Relaxed structures from a DFT study of an O vacancy near the interface of amorphous ZrO2 on amorphous Al2O3

They can include metastable forms and reference structures, such as a clean host or a free molecule. Learned potentials proposed many of the starting structures, and made any amorphous part.

A periodic cell (Al52O157Zr40), relaxed in r2SCAN:
249
Lattice="11 0 0 0 11 0 0 0 23.5601" pbc="T T T"
O 0.681 4.512 0.133
Al 3.27 7.134 0.069
Zr 0.001 6.56 0.157
Zr 4.601 2.272 0.423
Zr 1.084 9.467 0.371
O 9.585 3.097 0.514
O 3.71 5.407 0.542
O 7.048 7.235 0.546
O 2.287 0.152 0.563
Zr 8.104 1.79 0.814
O 10.063 8.285 1.045
Zr 4.459 9.987 1.027
Zr 8.01 8.911 1.057
O 1.628 7.55 1.284
O 4.353 7.772 1.406
O 8.571 10.932 1.415
O 7.427 4.969 1.6
O 0.829 1.939 1.659
O 6.285 9.814 1.761
Zr 5.343 5.798 1.868
O 4.314 1.08 1.986
O 4.989 3.676 2.005
O 10.206 5.861 2.112
Zr 10.986 3.802 2.151
O 0.745 9.806 2.387
O 6.942 1.611 2.583
O 3.317 9.866 2.698
Zr 2.076 0.595 2.754
Zr 10.631 8.04 3.045
O 1.61 4.314 3.055
O 8.481 8.93 3.113
Zr 2.952 7.925 3.239
Zr 8.275 5.329 3.405
O 3.922 6.143 3.364
O 6.63 6.687 3.385
Zr 7.404 10.775 3.445
Zr 5.179 2.386 3.587
O 9.483 3.589 3.571
O 1.238 7.038 3.929
O 3.305 1.58 4.12
O 9.063 0.715 4.2
O 6.935 3.906 4.224
O 9.386 6.948 4.391
O 0.979 0.744 4.457
O 6.053 9.56 4.468
Zr 2.648 4.992 4.592
O 4.394 3.913 4.699
Zr 7.458 7.938 4.875
Zr 8.354 2.488 5.024
O 10.911 8.954 4.95
O 6.485 1.425 5.14
O 3.428 8.401 5.14
Zr 10.414 10.82 5.509
O 1.801 3.388 5.626
O 7.528 5.962 5.7
O 8.482 9.642 5.653
Zr 2.35 1.406 5.966
Zr 5.815 4.762 5.984
Zr 10.916 7.134 6.045
O 1.607 5.903 6.174
Zr 4.772 9.437 6.152
O 4.165 0.411 6.308
O 10.058 1.959 6.271
O 10.198 5.162 6.286
O 4.169 5.926 6.458
O 7.729 3.439 6.721
O 6.505 8.298 6.667
O 1.323 10.844 6.752
O 4.881 3.251 7.191
Zr 0.745 4.109 7.207
Zr 5.777 1.41 7.429
O 1.115 8.079 7.43
Zr 8.501 5.237 7.533
O 7.804 0.792 7.617
O 9.377 7.316 7.648
Zr 7.832 9.674 7.582
O 9.95 10.451 7.572
Zr 2.878 6.894 7.703
O 1.616 2.318 7.907
O 5.846 10.351 7.941
O 6.437 5.298 7.969
O 3.772 8.738 7.98
Zr 9.566 1.603 8.238
O 10.023 3.723 8.434
Zr 0.78 9.868 8.427
O 1.555 5.424 8.551
O 4.028 1.003 8.916
Zr 5.13 4.209 9.033
O 6.208 2.412 9.228
O 4.135 6.049 9.434
O 0.049 0.742 9.496
O 8.434 9.297 9.506
Zr 4.356 10.042 9.548
O 8.601 5.574 9.569
Zr 2.277 1.772 9.785
O 3.245 3.64 9.774
O 2.222 10.41 9.817
Zr 9.484 7.432 9.901
O 0.091 8.681 9.996
O 8.95 2.133 10.121
O 2.306 7.383 10.235
O 5.835 8.501 10.175
Zr 2.15 5.307 10.497
Zr 9.62 4.04 10.617
O 0.853 3.684 10.65
O 5.882 10.96 10.717
Zr 5.644 1.9 11.126
O 5.622 4.052 11.084
O 10.672 6.046 11.085
Zr 4.541 7.251 11.079
Zr 7.338 9.624 11.211
Zr 10.239 0.842 11.429
O 3.697 9.092 11.446
O 3.719 1.633 11.475
Zr 1.593 8.894 11.499
O 8.488 7.839 11.603
O 1.312 1.409 11.752
O 8.319 0.309 12.02
O 10.181 2.716 12.241
O 8.283 4.452 12.153
O 3.272 5.932 12.195
O 6.212 6.548 12.216
O 10.949 10.027 12.24
Al 6.564 4.813 12.303
Al 0.889 3.145 12.386
Al 2.762 1.203 12.931
O 6.542 2.101 12.936
Al 10.802 6.265 12.863
O 1.156 7.455 13
Al 7.59 7.339 13.129
O 0.736 4.776 13.2
O 6.998 9.09 13.172
O 2.092 10.506 13.466
Al 8.215 1.349 13.555
O 2.176 2.825 13.607
O 9.144 6.306 13.695
O 4.307 0.6 13.78
Al 2.768 6.599 13.803
O 10.032 0.782 13.899
Al 0.302 10.498 13.965
O 6.658 4.598 14.067
O 3.562 8.198 14.146
Al 8.454 4.541 14.174
Al 5.67 1.509 14.386
O 8.737 2.81 14.486
Al 3.596 10.027 14.465
O 4.409 5.854 14.638
O 7.091 0.457 14.725
Al 6.863 9.686 14.84
Al 1.535 4.106 14.87
O 6.787 7.316 14.905
Al 10.346 2.129 15.191
Al 4.918 7.528 15.18
Al 5.408 4.593 15.305
O 1.966 5.86 15.252
O 5.195 9.493 15.443
O 10.836 9.606 15.385
O 10.829 3.909 15.496
O 5.246 2.778 15.564
O 8.23 9.172 15.835
O 8.424 5.222 15.985
O 3.071 10.86 15.955
Al 8.188 7.307 16.102
Al 1.99 1.355 16.228
O 2.416 3.255 16.187
O 9.963 7.094 16.412
O 9.607 1.2 16.506
Al 10.245 5.229 16.635
Al 9.287 10.414 16.575
Al 0.058 8.451 16.703
O 4.281 7.318 16.834
Al 2.301 6.269 17
O 5.832 4.88 17.06
Al 4.289 10.363 17.211
Al 5.488 2.401 17.349
O 1.628 7.931 17.349
O 7.236 2.855 17.536
Al 7.62 4.663 17.506
O 5.339 0.719 17.573
O 0.729 5.532 17.55
O 7.31 7.169 17.666
Al 8.487 1.655 17.758
O 10.343 9.7 17.815
O 7.999 10.975 17.824
O 2.49 1.562 17.93
Al 2.533 3.393 17.968
Al 5.564 7.626 17.993
O 9.582 4.396 18.128
O 3.182 5.189 18.125
O 5.454 9.339 18.189
O 2.918 10.094 18.398
O 4.401 3.165 18.607
Al 4.897 4.98 18.652
Al 2.102 8.67 18.889
Al 6.782 10.288 18.862
O 1.147 3.545 19.136
Al 0.145 5.039 19.211
O 7.58 5.125 19.243
O 9.097 2.069 19.329
Al 2.637 0.53 19.443
O 5.294 6.593 19.366
Al 10.659 10.388 19.423
Al 7.945 6.987 19.45
O 0.81 0.654 19.732
O 9.67 6.918 19.67
O 7.558 8.875 19.674
Al 8.785 3.855 19.779
O 0.654 9.002 19.856
O 1.074 6.252 20.178
O 3.022 7.922 20.162
O 6.646 0.442 20.284
Al 0.949 2.319 20.394
O 2.703 2.006 20.492
O 5.309 4.447 20.47
Al 3.934 3.222 20.584
Al 10.96 7.568 20.605
O 9.407 10.786 20.571
Al 8.216 1.284 20.715
O 10.23 4.248 20.74
O 3.706 10.642 20.756
Al 2.652 6.315 20.998
O 7.801 3.057 21.061
Al 5.679 6.098 21.19
O 7.223 6.979 21.184
O 2.935 4.535 21.342
Al 7.191 8.723 21.387
Al 3.919 8.89 21.385
Al 5.224 0.303 21.452
O 5.021 2.24 21.608
O 5.61 9.379 21.733
Al 6.339 3.477 21.849
O 4.282 6.962 21.943
O 0.393 2.409 22.099
O 0.03 8.081 22.311
Al 9.477 10.625 22.322
O 8.412 1.01 22.488
Al 10.297 3.855 22.548
O 6.336 5.084 22.611
O 8.35 9.289 22.592
O 1.914 6.36 22.66
O 9.369 5.507 22.943
O 3.063 8.928 23.041
Al 2.446 4.552 23.112
O 0.012 10.96 23.076
O 5.069 0.374 23.231
O 2.714 2.781 23.436
Al 1.228 1.533 23.484
O 6.551 2.716 23.507
Al 7.708 5.705 23.531

A periodic cell (Al52O157Zr40), relaxed in r2SCAN:
249
Lattice="11 0 0 0 11 0 0 0 23.5601" pbc="T T T"
O 0.729 4.495 0.099
Zr 0.083 6.568 0.178
Al 3.309 7.152 0.163
Zr 4.654 2.203 0.422
O 6.914 7.198 0.408
Zr 1.153 9.48 0.357
O 9.621 3.079 0.51
O 2.384 0.157 0.575
O 3.783 5.426 0.582
Zr 8.191 1.699 0.855
O 10.2 8.375 0.938
O 8.836 10.813 1.008
Zr 4.559 9.976 1.118
Zr 8.044 8.715 1.177
O 1.754 7.554 1.308
O 7.43 4.989 1.498
O 4.417 7.793 1.492
O 0.859 1.911 1.635
O 6.396 9.883 1.837
Zr 5.417 5.823 1.878
O 4.418 1.033 2.007
O 5.023 3.637 1.974
Zr 0.023 3.773 2.116
O 10.37 5.835 2.091
O 0.79 9.87 2.338
O 7.054 1.554 2.61
Zr 2.087 0.57 2.748
O 3.366 9.854 2.789
O 1.71 4.237 2.979
Zr 10.482 8.091 2.965
Zr 8.459 5.509 3.168
O 8.543 9.144 3.213
O 6.708 6.777 3.336
Zr 2.956 7.925 3.29
O 3.958 6.163 3.411
Zr 5.237 2.384 3.553
O 9.549 3.655 3.552
Zr 7.331 10.749 3.644
O 1.205 7.015 3.943
O 3.35 1.565 4.127
O 9.075 0.775 4.187
O 6.943 3.941 4.155
O 9.421 6.991 4.442
O 0.993 0.762 4.459
Zr 2.693 4.896 4.514
O 5.954 9.506 4.528
O 4.432 3.898 4.681
Zr 8.381 2.577 4.939
Zr 7.461 7.93 4.922
O 10.935 9.036 4.916
O 6.508 1.425 5.151
O 3.367 8.291 5.29
Zr 10.389 10.862 5.479
O 1.744 3.361 5.612
O 8.371 9.733 5.675
O 7.51 6.041 5.769
Zr 0.182 7.157 5.775
Zr 2.365 1.411 5.945
Zr 5.932 4.693 5.917
O 1.75 5.835 6.134
Zr 4.741 9.402 6.237
O 10.056 2.012 6.28
O 4.158 0.39 6.38
O 10.274 5.426 6.484
O 7.755 3.545 6.646
O 4.296 5.837 6.64
O 6.456 8.295 6.702
O 1.337 10.865 6.774
O 4.878 3.215 7.108
Zr 0.754 4.124 7.21
Zr 5.8 1.385 7.421
O 1.074 8.006 7.41
O 9.939 10.444 7.54
O 7.792 0.793 7.645
Zr 8.496 5.365 7.562
Zr 2.942 6.857 7.653
Zr 7.846 9.577 7.659
O 1.646 2.353 7.939
O 8.912 7.598 7.908
O 6.482 5.28 8.006
O 5.833 10.333 8.023
O 3.745 8.715 8.087
Zr 9.532 1.601 8.223
O 9.999 3.745 8.436
Zr 0.731 9.815 8.362
O 1.719 5.327 8.559
Zr 5.065 4.29 8.868
O 4.036 1.053 9.049
O 6.143 2.486 9.153
O 0.006 0.738 9.496
O 4.084 6.054 9.495
O 8.579 5.614 9.598
Zr 4.34 10.084 9.62
O 8.474 9.604 9.68
Zr 2.131 1.657 9.793
O 2.159 10.388 9.787
Zr 9.375 7.527 9.966
O 0.074 8.651 9.971
O 8.922 2.133 10.124
O 3.338 3.437 10.055
O 5.795 8.577 10.274
O 2.237 7.304 10.422
Zr 2.18 5.234 10.544
O 0.797 3.709 10.634
Zr 9.556 4.075 10.574
O 5.853 0.123 10.773
Zr 5.177 2.059 10.901
O 5.6 4.156 10.953
O 10.57 6.079 11.115
Zr 4.454 7.282 11.131
Zr 7.254 9.761 11.25
Zr 10.128 0.882 11.446
Zr 1.502 8.882 11.477
O 3.618 9.112 11.476
O 3.511 1.21 11.564
O 8.342 7.902 11.619
O 1.14 1.427 11.717
O 8.162 4.474 12.144
O 8.258 0.452 12.234
O 10.057 2.792 12.241
Al 6.452 4.883 12.227
O 10.739 9.965 12.225
O 3.262 5.866 12.293
O 6.105 6.62 12.26
Al 0.752 3.172 12.362
O 5.989 2.173 12.876
Al 10.74 6.278 12.869
Al 2.472 1.137 12.959
Al 7.497 7.415 13.142
O 1.081 7.466 13.087
O 0.669 4.785 13.199
O 6.962 9.172 13.217
Al 7.615 1.609 13.359
O 1.962 10.376 13.383
O 1.988 2.768 13.593
O 9.062 6.344 13.681
Al 2.674 6.563 13.862
Al 0.206 10.325 13.904
O 10.681 0.985 13.951
O 6.525 4.677 14
Al 8.309 4.63 14.056
O 3.474 8.159 14.146
O 3.761 0.824 14.251
O 8.482 2.815 14.33
Al 3.39 9.929 14.449
Al 5.305 1.605 14.452
O 6.814 0.638 14.668
O 4.293 5.966 14.845
Al 6.804 9.868 14.814
Al 1.472 3.966 14.854
O 6.74 7.33 14.925
Al 10.009 2.204 14.985
Al 4.894 7.635 15.188
Al 5.383 4.727 15.322
O 1.838 5.707 15.29
O 5.117 9.589 15.259
O 10.756 3.764 15.428
O 10.733 9.604 15.416
O 5.133 2.972 15.548
O 8.14 9.298 15.83
O 8.333 5.153 15.914
O 2.743 10.367 16.021
O 2.336 2.949 16.141
Al 8.147 7.391 16.088
Al 2.928 1.13 16.338
O 9.639 1.238 16.39
O 9.898 7.061 16.394
Al 10.059 5.03 16.591
Al 9.279 10.468 16.607
Al 10.973 8.441 16.75
O 4.708 0.793 16.827
O 4.419 7.875 16.9
Al 1.936 6.095 17.026
O 5.831 4.976 17.057
Al 4.27 9.913 17.094
Al 5.383 2.353 17.25
Al 7.544 4.496 17.445
O 1.533 7.801 17.377
O 7.078 2.704 17.543
O 0.444 5.359 17.622
Al 8.652 1.853 17.741
O 7.389 7.261 17.689
O 8.052 0.126 17.827
O 9.304 3.82 17.798
O 10.294 9.71 17.861
O 2.448 1.411 17.995
Al 2.474 3.227 17.959
O 3.077 5.151 17.958
Al 5.721 7.79 18.083
O 5.704 9.563 18.19
O 4.32 3.133 18.459
O 3.043 9.957 18.459
Al 4.792 5.011 18.561
Al 2.136 8.57 18.895
Al 7.102 10.239 18.984
O 7.742 5.104 19.125
O 1.149 3.489 19.164
O 5.274 6.623 19.286
O 9.25 1.955 19.383
Al 0.233 5.037 19.393
Al 8.098 6.904 19.417
Al 2.694 0.408 19.506
Al 10.652 10.339 19.539
O 9.838 6.732 19.626
Al 8.81 3.747 19.722
O 7.78 8.79 19.717
O 0.876 0.542 19.826
O 0.666 8.925 19.799
O 1.222 6.228 20.198
O 3.053 7.908 20.215
O 6.726 0.429 20.272
O 5.256 4.445 20.276
Al 1 2.221 20.411
O 2.764 1.973 20.469
Al 3.965 3.212 20.621
Al 0.047 7.516 20.614
Al 8.329 1.205 20.735
O 10.215 4.242 20.691
O 9.435 10.697 20.733
O 3.762 10.614 20.804
O 7.798 2.993 20.948
Al 5.715 6.019 21.095
Al 2.769 6.314 21.088
O 7.288 6.867 21.095
O 2.991 4.513 21.392
Al 7.288 8.598 21.432
Al 3.999 8.849 21.414
Al 5.319 0.224 21.451
O 5.076 2.224 21.609
O 5.709 9.325 21.601
Al 6.448 3.337 21.913
O 4.377 6.916 21.925
O 0.436 2.424 22.084
O 0.137 8.025 22.278
O 8.414 1.066 22.477
O 6.384 4.985 22.475
Al 10.337 3.853 22.558
O 8.38 9.139 22.648
O 1.999 6.35 22.71
Al 9.396 10.604 22.659
O 9.412 5.503 22.93
O 0.119 10.967 23.024
O 3.185 8.907 23.068
O 5.151 0.296 23.225
Al 2.515 4.539 23.163
O 2.776 2.764 23.448
Al 7.703 5.709 23.424
Al 1.268 1.497 23.47
O 6.617 2.65 23.553

A periodic cell (Al52O157Zr40, charge +1, net moment 1 μB), relaxed in r2SCAN:
249
Lattice="11 0 0 0 11 0 0 0 23.5601" pbc="T T T"
O 0.717 4.517 0.108
Zr 0.026 6.548 0.186
Zr 1.127 9.485 0.312
Zr 4.626 2.247 0.432
O 2.329 0.155 0.495
O 9.606 3.095 0.514
O 3.839 5.377 0.507
O 6.977 7.195 0.511
Zr 8.111 1.793 0.794
O 9.903 8.182 1.009
Zr 7.943 8.873 1.037
Zr 4.431 10.002 1.037
O 1.391 7.64 1.448
O 4.332 7.746 1.439
O 8.524 10.917 1.373
O 0.85 1.932 1.623
O 7.459 4.954 1.589
O 6.236 9.78 1.787
Zr 5.412 5.75 1.906
O 4.308 1.041 1.989
O 5.006 3.64 2.025
O 10.209 5.767 2.09
Zr 10.993 3.784 2.153
O 0.599 9.963 2.249
O 6.94 1.617 2.559
Zr 2.03 0.599 2.746
O 3.195 9.823 2.656
Zr 10.66 8.16 2.931
O 1.662 4.293 3.001
O 8.484 8.974 3.098
Zr 2.995 7.88 3.253
Zr 8.351 5.354 3.387
O 3.969 6.103 3.387
O 6.693 6.703 3.357
Zr 7.41 10.786 3.389
Zr 5.187 2.341 3.604
O 9.538 3.593 3.625
O 1.239 7.032 3.953
O 3.314 1.536 4.134
O 6.985 3.937 4.206
O 9.022 0.698 4.256
O 9.47 6.989 4.325
O 0.96 0.763 4.448
O 6.103 9.634 4.5
Zr 2.703 4.888 4.561
O 4.436 3.868 4.715
O 0.012 9.048 4.815
Zr 7.51 7.966 4.874
Zr 8.369 2.51 5.059
O 3.475 8.401 5.127
O 6.467 1.499 5.171
Zr 10.405 10.821 5.533
O 1.75 3.357 5.607
O 7.601 6.008 5.675
O 8.591 9.524 5.736
Zr 0.158 7.153 5.778
Zr 2.344 1.397 5.97
Zr 5.895 4.768 5.951
O 1.724 5.85 6.124
Zr 4.806 9.45 6.18
O 10.088 1.988 6.295
O 4.168 0.428 6.407
O 10.259 5.415 6.462
O 4.242 5.919 6.479
O 6.48 8.301 6.642
O 7.782 3.534 6.714
O 1.333 10.829 6.741
O 4.952 3.265 7.158
Zr 0.745 4.117 7.215
Zr 5.844 1.407 7.422
O 1.09 8.04 7.362
O 7.843 0.771 7.554
Zr 8.5 5.354 7.584
O 9.98 10.442 7.598
Zr 2.929 6.872 7.673
Zr 7.893 9.535 7.667
O 1.658 2.329 7.916
O 6.457 5.377 7.932
O 8.937 7.543 7.931
O 3.76 8.74 7.983
O 5.881 10.339 8.002
Zr 9.566 1.583 8.257
Zr 0.79 9.839 8.412
O 10.04 3.728 8.455
O 1.616 5.403 8.532
Zr 5.162 4.263 8.957
O 4.126 1.063 9.126
O 6.265 2.464 9.176
O 4.15 6.076 9.421
O 0.066 0.744 9.511
O 8.583 5.573 9.622
Zr 4.378 10.045 9.563
O 3.316 3.613 9.747
O 8.491 9.541 9.675
Zr 2.209 1.759 9.822
O 2.235 10.419 9.792
Zr 9.413 7.489 9.979
O 0.108 8.632 9.959
O 8.954 2.106 10.138
O 5.845 8.532 10.205
O 2.303 7.345 10.278
Zr 2.214 5.252 10.475
Zr 9.599 4.047 10.611
O 0.923 3.641 10.669
O 5.811 10.998 10.868
Zr 5.403 1.955 10.959
O 5.613 4.097 11.014
O 10.629 6.021 11.111
Zr 4.526 7.261 11.089
Zr 7.297 9.694 11.283
Zr 10.197 0.845 11.465
Zr 1.567 8.849 11.475
O 3.67 9.088 11.453
O 3.545 1.731 11.568
O 8.397 7.873 11.653
O 1.222 1.356 11.766
O 8.297 0.371 12.172
O 10.141 2.77 12.231
O 8.227 4.444 12.162
O 3.272 5.898 12.204
O 6.16 6.553 12.242
O 10.844 9.938 12.207
Al 6.508 4.811 12.284
Al 0.846 3.12 12.408
O 6.256 2.159 12.878
Al 10.794 6.24 12.872
Al 2.626 1.134 12.965
O 1.14 7.438 13.023
O 0.744 4.755 13.228
Al 7.519 7.359 13.161
O 6.925 9.109 13.235
Al 7.846 1.507 13.435
O 2.016 10.421 13.478
O 1.989 2.683 13.734
O 9.123 6.307 13.698
O 4.152 0.57 13.826
Al 2.746 6.564 13.812
O 10.42 0.898 13.889
Al 0.252 10.354 13.899
O 6.605 4.606 14.055
Al 8.392 4.584 14.125
O 3.531 8.173 14.167
Al 5.462 1.55 14.375
O 8.599 2.798 14.39
Al 3.521 9.976 14.485
O 6.935 0.552 14.695
O 4.361 5.857 14.667
Al 1.48 4.067 14.894
O 6.755 7.272 14.926
Al 6.801 9.779 14.861
Al 10.134 2.183 15.075
Al 4.897 7.525 15.197
Al 5.386 4.619 15.313
O 1.932 5.81 15.271
O 10.784 9.593 15.393
O 10.767 3.832 15.482
O 5.149 9.496 15.475
O 5.136 2.827 15.562
O 8.184 9.207 15.811
O 8.414 5.184 15.958
O 2.998 10.776 15.997
Al 8.167 7.327 16.085
O 2.313 3.18 16.236
O 9.614 1.208 16.441
Al 2.108 1.306 16.352
O 9.935 7.087 16.407
Al 9.302 10.407 16.549
Al 10.204 5.202 16.63
Al 0.037 8.434 16.72
O 4.29 7.346 16.86
Al 2.251 6.244 17.007
O 5.83 4.888 17.06
Al 4.316 10.303 17.206
Al 5.47 2.402 17.327
O 5.291 0.724 17.438
O 1.614 7.917 17.354
O 7.225 2.839 17.499
Al 7.614 4.648 17.495
O 0.683 5.516 17.554
Al 8.497 1.66 17.727
O 7.334 7.162 17.666
O 10.341 9.705 17.814
O 8.011 10.981 17.786
O 2.537 1.549 18.015
Al 2.522 3.389 18.011
Al 5.59 7.62 17.999
O 9.545 4.355 18.1
O 3.164 5.177 18.105
O 5.515 9.341 18.214
O 2.959 10.07 18.434
O 4.394 3.164 18.593
Al 4.883 4.971 18.641
Al 2.114 8.653 18.893
Al 6.875 10.24 18.875
O 1.13 3.551 19.151
Al 0.113 5.061 19.241
O 7.583 5.113 19.238
O 9.121 2.041 19.298
O 5.296 6.578 19.356
Al 8.011 6.956 19.428
Al 10.669 10.377 19.432
Al 2.664 0.504 19.502
O 9.746 6.828 19.635
O 0.829 0.632 19.749
O 7.679 8.852 19.657
Al 8.78 3.825 19.759
O 0.652 8.976 19.845
O 1.096 6.223 20.235
O 3.024 7.914 20.185
O 6.674 0.422 20.252
Al 0.947 2.309 20.394
O 2.699 2.007 20.526
O 5.306 4.425 20.45
Al 3.934 3.216 20.61
Al 10.983 7.549 20.622
O 9.417 10.774 20.576
Al 8.239 1.266 20.693
O 10.21 4.231 20.733
O 3.722 10.646 20.789
O 7.789 3.015 21.01
Al 2.673 6.313 21.031
Al 5.752 6.063 21.137
O 7.278 6.969 21.141
Al 5.268 0.292 21.449
O 2.952 4.544 21.368
Al 7.237 8.704 21.357
Al 3.961 8.896 21.361
O 5.035 2.214 21.6
O 5.655 9.371 21.659
Al 6.353 3.45 21.827
O 4.374 6.952 21.903
O 0.402 2.411 22.095
O 0.074 8.075 22.322
Al 9.472 10.62 22.335
O 8.421 1.016 22.472
Al 10.318 3.862 22.546
O 6.411 5.061 22.544
O 8.344 9.284 22.589
O 2.015 6.409 22.75
O 9.395 5.508 22.934
O 3.146 8.895 23.046
O 0.028 10.95 23.041
Al 2.493 4.556 23.142
O 5.125 0.347 23.234
O 2.751 2.785 23.441
Al 1.263 1.541 23.456
O 6.559 2.719 23.496
Al 7.732 5.69 23.518
Al 3.514 7.095 23.529

A periodic cell (Al52O157Zr40, charge +2), relaxed in r2SCAN:
249
Lattice="11 0 0 0 11 0 0 0 23.5601" pbc="T T T"
O 0.743 4.507 0.108
Zr 0.048 6.532 0.227
Zr 1.175 9.477 0.32
Zr 4.655 2.234 0.434
O 2.366 0.144 0.498
O 9.636 3.08 0.527
O 3.892 5.361 0.518
O 6.978 7.197 0.451
Zr 8.14 1.772 0.824
O 9.877 8.118 1.046
Zr 7.942 8.857 1.065
Zr 4.456 10.003 1.064
O 8.555 10.892 1.354
O 1.387 7.65 1.471
O 4.357 7.735 1.477
O 0.878 1.919 1.621
O 7.47 4.962 1.568
O 6.253 9.784 1.821
Zr 5.431 5.728 1.933
O 4.32 1.027 1.992
O 5.029 3.618 2.025
O 10.227 5.72 2.091
Zr 0.015 3.756 2.166
O 0.602 9.975 2.246
O 6.946 1.586 2.558
O 3.201 9.81 2.678
Zr 2.05 0.596 2.753
Zr 10.681 8.193 2.943
O 1.69 4.287 3.002
O 8.495 8.985 3.118
O 6.732 6.716 3.338
Zr 3.023 7.872 3.296
Zr 8.385 5.358 3.364
O 3.995 6.092 3.42
Zr 7.418 10.771 3.449
Zr 5.202 2.318 3.603
O 9.556 3.591 3.629
O 1.246 7.048 3.958
O 3.322 1.54 4.133
O 9.06 0.732 4.213
O 7 3.939 4.183
O 9.483 6.989 4.322
O 0.977 0.763 4.453
O 6.071 9.601 4.502
Zr 2.72 4.861 4.57
O 4.459 3.852 4.713
O 0 9.053 4.847
Zr 7.517 7.96 4.876
Zr 8.379 2.515 5.046
O 6.496 1.471 5.149
O 3.466 8.354 5.19
Zr 10.403 10.847 5.521
O 1.756 3.347 5.624
O 7.606 6.006 5.672
O 8.535 9.608 5.692
Zr 0.17 7.149 5.779
Zr 5.923 4.739 5.938
Zr 2.361 1.388 5.977
O 1.74 5.842 6.126
Zr 4.814 9.438 6.206
O 10.079 1.988 6.296
O 4.177 0.416 6.385
O 10.28 5.415 6.463
O 4.271 5.889 6.51
O 7.765 3.543 6.698
O 6.498 8.293 6.65
O 1.334 10.837 6.753
O 4.923 3.261 7.153
Zr 0.764 4.118 7.231
Zr 5.824 1.403 7.448
O 1.1 8.015 7.381
O 7.827 0.79 7.582
Zr 8.516 5.364 7.569
O 9.966 10.446 7.575
Zr 2.956 6.864 7.657
Zr 7.89 9.556 7.651
O 1.665 2.334 7.938
O 6.471 5.364 7.94
O 8.952 7.566 7.901
O 3.778 8.721 8.03
O 5.875 10.331 7.996
Zr 9.553 1.593 8.258
O 10.023 3.749 8.441
Zr 0.76 9.815 8.393
O 1.738 5.331 8.547
Zr 5.152 4.292 8.923
O 4.09 1.058 9.058
O 6.213 2.485 9.175
O 0.036 0.737 9.513
O 4.13 6.057 9.466
O 8.564 5.6 9.603
Zr 4.376 10.073 9.597
O 8.488 9.577 9.662
Zr 2.171 1.67 9.809
O 2.202 10.402 9.77
O 3.386 3.453 10.018
Zr 9.39 7.513 9.974
O 0.101 8.635 9.967
O 8.947 2.134 10.137
O 5.822 8.575 10.254
O 2.278 7.307 10.382
Zr 2.234 5.23 10.533
O 0.843 3.72 10.635
Zr 9.573 4.087 10.595
O 5.877 0.107 10.77
Zr 5.229 2.037 10.925
O 5.637 4.145 10.98
O 10.564 6.075 11.121
Zr 4.489 7.29 11.123
Zr 7.288 9.759 11.256
Zr 10.162 0.896 11.472
Zr 1.534 8.868 11.482
O 3.645 9.113 11.461
O 3.542 1.245 11.581
O 8.366 7.906 11.627
O 1.175 1.444 11.723
O 8.28 0.454 12.236
O 10.092 2.816 12.249
O 8.186 4.481 12.158
O 10.779 9.973 12.207
Al 6.477 4.89 12.252
O 3.286 5.878 12.282
O 6.128 6.625 12.262
Al 0.787 3.194 12.367
O 6.014 2.163 12.897
Al 10.753 6.285 12.874
Al 2.499 1.156 12.977
O 1.102 7.474 13.066
O 0.701 4.805 13.206
Al 7.515 7.421 13.152
O 6.974 9.177 13.217
Al 7.641 1.599 13.38
O 1.993 10.392 13.386
O 2 2.779 13.612
O 9.078 6.353 13.694
O 10.681 0.987 13.934
Al 2.698 6.566 13.861
Al 0.233 10.333 13.89
O 6.545 4.68 14.018
Al 8.33 4.635 14.074
O 3.485 8.167 14.152
O 3.772 0.853 14.291
O 8.503 2.82 14.339
Al 5.333 1.611 14.48
Al 3.403 9.936 14.468
O 6.839 0.635 14.69
O 4.307 5.97 14.846
Al 6.816 9.862 14.821
Al 1.488 3.991 14.86
O 6.749 7.342 14.932
Al 10.038 2.218 14.981
Al 4.902 7.641 15.195
Al 5.397 4.734 15.334
O 1.851 5.733 15.3
O 5.127 9.597 15.274
O 10.771 3.786 15.436
O 10.748 9.605 15.389
O 5.155 2.98 15.576
O 8.157 9.299 15.836
O 8.343 5.173 15.928
O 2.758 10.382 16.04
O 2.36 2.984 16.149
Al 8.161 7.391 16.088
Al 2.956 1.154 16.329
O 9.677 1.257 16.395
O 9.915 7.065 16.396
Al 10.08 5.056 16.6
Al 9.296 10.484 16.582
Al 10.996 8.443 16.715
O 4.728 0.807 16.86
O 4.422 7.875 16.91
Al 1.959 6.115 17.033
O 5.839 4.988 17.077
Al 4.274 9.928 17.107
Al 5.398 2.37 17.28
O 1.543 7.818 17.39
Al 7.558 4.52 17.46
O 7.093 2.728 17.574
O 0.462 5.392 17.644
Al 8.675 1.881 17.735
O 7.4 7.271 17.697
O 8.075 0.151 17.814
O 9.32 3.854 17.814
O 10.323 9.713 17.824
O 2.467 1.44 17.991
Al 2.474 3.255 17.958
O 3.09 5.173 17.988
Al 5.727 7.792 18.083
O 5.704 9.567 18.208
O 4.329 3.155 18.512
O 3.044 9.971 18.481
Al 4.808 5.022 18.576
Al 2.131 8.585 18.904
Al 7.111 10.273 18.957
O 7.747 5.128 19.15
O 1.158 3.522 19.172
O 5.285 6.626 19.306
O 9.246 1.99 19.392
Al 0.236 5.068 19.409
Al 8.119 6.936 19.409
Al 2.693 0.441 19.496
Al 10.684 10.356 19.451
Al 8.818 3.773 19.732
O 9.847 6.764 19.658
O 7.807 8.838 19.699
O 0.874 0.567 19.805
O 0.668 8.948 19.836
O 3.051 7.917 20.231
O 6.733 0.446 20.277
O 5.309 4.438 20.332
O 1.19 6.246 20.289
Al 0.983 2.246 20.4
O 2.742 1.988 20.487
Al 3.951 3.221 20.596
O 9.443 10.731 20.615
Al 8.303 1.262 20.731
O 10.229 4.247 20.703
Al 0.033 7.553 20.668
O 3.762 10.65 20.811
O 7.813 3.017 20.987
Al 5.774 6.045 21.082
Al 2.756 6.33 21.103
O 7.311 6.931 21.084
O 2.996 4.543 21.388
Al 7.286 8.655 21.387
Al 4 8.912 21.374
Al 5.316 0.284 21.453
O 5.062 2.229 21.588
O 5.707 9.355 21.623
Al 6.394 3.417 21.837
O 4.426 6.93 21.912
O 0.424 2.413 22.087
O 0.112 8.075 22.359
Al 9.497 10.603 22.381
O 8.473 1.023 22.493
O 6.431 5.04 22.485
Al 10.339 3.853 22.563
O 8.373 9.261 22.617
O 2.065 6.408 22.799
O 9.416 5.491 22.926
O 3.207 8.884 23.064
O 0.07 10.944 23.05
O 5.163 0.333 23.235
Al 2.527 4.546 23.166
O 2.779 2.771 23.442
Al 1.285 1.526 23.456
O 6.595 2.702 23.497
Al 7.737 5.684 23.488
Al 3.581 7.087 23.552
